Relaxed surfaces of PtTeBi (P-3m1)

Miller indices refer to the conventional cell with roughly a = 4.1 Å, c = 10.7 Å. A slab's termination, or an adsorbate's site, needn't be the most stable one. Unless it was free, the lattice is the bulk crystal's, which may come from another functional.

A (0001) slab (2 Bi, 2 Pt and 2 Te atoms), relaxed in RPBE:
6
Lattice="4.0895 0 0 -2.0447 3.5416 0 0 0 22.8767" pbc="T T F"
Te 2.045 1.181 7.125
Pt 0 0 8.425
Bi 0 2.361 9.966
Bi 2.045 1.181 12.911
Pt 0 0 14.452
Te 0 2.361 15.752

A (0001) slab with H added as an adsorbate (6 Bi, 1 H, 6 Pt and 6 Te atoms), relaxed in RPBE with the first 9 atoms held:
19
Lattice="0 7.0832 0 -6.1342 3.5416 0 0 0 22.8767" pbc="T T F"
Te -2.045 1.181 5.875
Te -4.089 4.722 5.875
Te 0 4.722 5.875
Pt 0 0 7.175
Pt -2.045 3.542 7.175
Pt -4.089 7.083 7.175
Bi -4.089 2.361 8.716
Bi 0 2.361 8.716
Bi -2.045 5.903 8.716
Bi -4.074 4.713 11.704
Bi -6.132 8.277 11.704
Bi -2.055 8.255 11.704
Pt -2.082 3.563 13.253
Pt -4.046 7.104 13.253
Pt -6.131 10.577 13.253
Te -6.131 5.901 14.459
Te -4.086 2.359 14.598
Te -2.042 5.901 14.598
H -6.128 5.899 16.186

A (0001) slab with H added as an adsorbate (6 Bi, 1 H, 6 Pt and 6 Te atoms), relaxed in RPBE with the first 9 atoms held:
19
Lattice="0 7.0832 0 -6.1342 3.5416 0 0 0 22.8767" pbc="T T F"
Te -2.045 1.181 5.875
Te -4.089 4.722 5.875
Te 0 4.722 5.875
Pt 0 0 7.175
Pt -2.045 3.542 7.175
Pt -4.089 7.083 7.175
Bi -4.089 2.361 8.716
Bi 0 2.361 8.716
Bi -2.045 5.903 8.716
H -0.226 0.13 11.433
Bi -2.272 1.312 11.765
Bi -0.019 4.547 11.77
Bi -3.947 4.826 11.77
Pt -0.008 0.005 13.035
Pt -2.063 3.557 13.39
Pt -4.112 7.092 13.39
Te -0.017 2.268 14.608
Te -4.213 2.432 14.614
Te -1.972 5.964 14.608

A (0001) slab with H added as an adsorbate (6 Bi, 1 H, 6 Pt and 6 Te atoms), relaxed in RPBE with the first 9 atoms held:
19
Lattice="0 7.0832 0 -6.1342 3.5416 0 0 0 22.8767" pbc="T T F"
Te -2.045 1.181 5.875
Te -4.089 4.722 5.875
Te 0 4.722 5.875
Pt 0 0 7.175
Pt -2.045 3.542 7.175
Pt -4.089 7.083 7.175
Bi -4.089 2.361 8.716
Bi 0 2.361 8.716
Bi -2.045 5.903 8.716
Bi -1.913 1.121 11.77
Bi -4.202 4.657 11.772
Bi -6.12 8.408 11.77
Pt -2.032 3.552 13.157
Pt -4.074 7.089 13.157
Pt -6.119 3.55 13.637
Te -3.915 2.275 14.601
Te -2.193 5.817 14.604
Te -6.122 6.096 14.601
H -6.089 3.568 15.226

A (0001) slab with CO added as an adsorbate (6 Bi, 1 C, 1 O, 6 Pt and 6 Te atoms), relaxed in RPBE with the first 9 atoms held:
20
Lattice="0 7.0832 0 -6.1342 3.5416 0 0 0 22.8767" pbc="T T F"
Te -2.045 1.181 5.875
Te -4.089 4.722 5.875
Te 0 4.722 5.875
Pt 0 0 7.175
Pt -2.045 3.542 7.175
Pt -4.089 7.083 7.175
Bi -4.089 2.361 8.716
Bi 0 2.361 8.716
Bi -2.045 5.903 8.716
Bi -4.02 2.321 12.256
Bi -6.065 5.863 12.256
Bi -1.975 5.863 12.255
Pt -1.974 1.14 13.782
Pt -4.019 4.682 13.782
Pt -6.064 8.223 13.783
Te -6.064 3.501 15.082
Te -1.975 3.5 15.082
Te -4.019 7.042 15.083
C -0.58 5.057 19.347
O -1.376 5.516 20.022
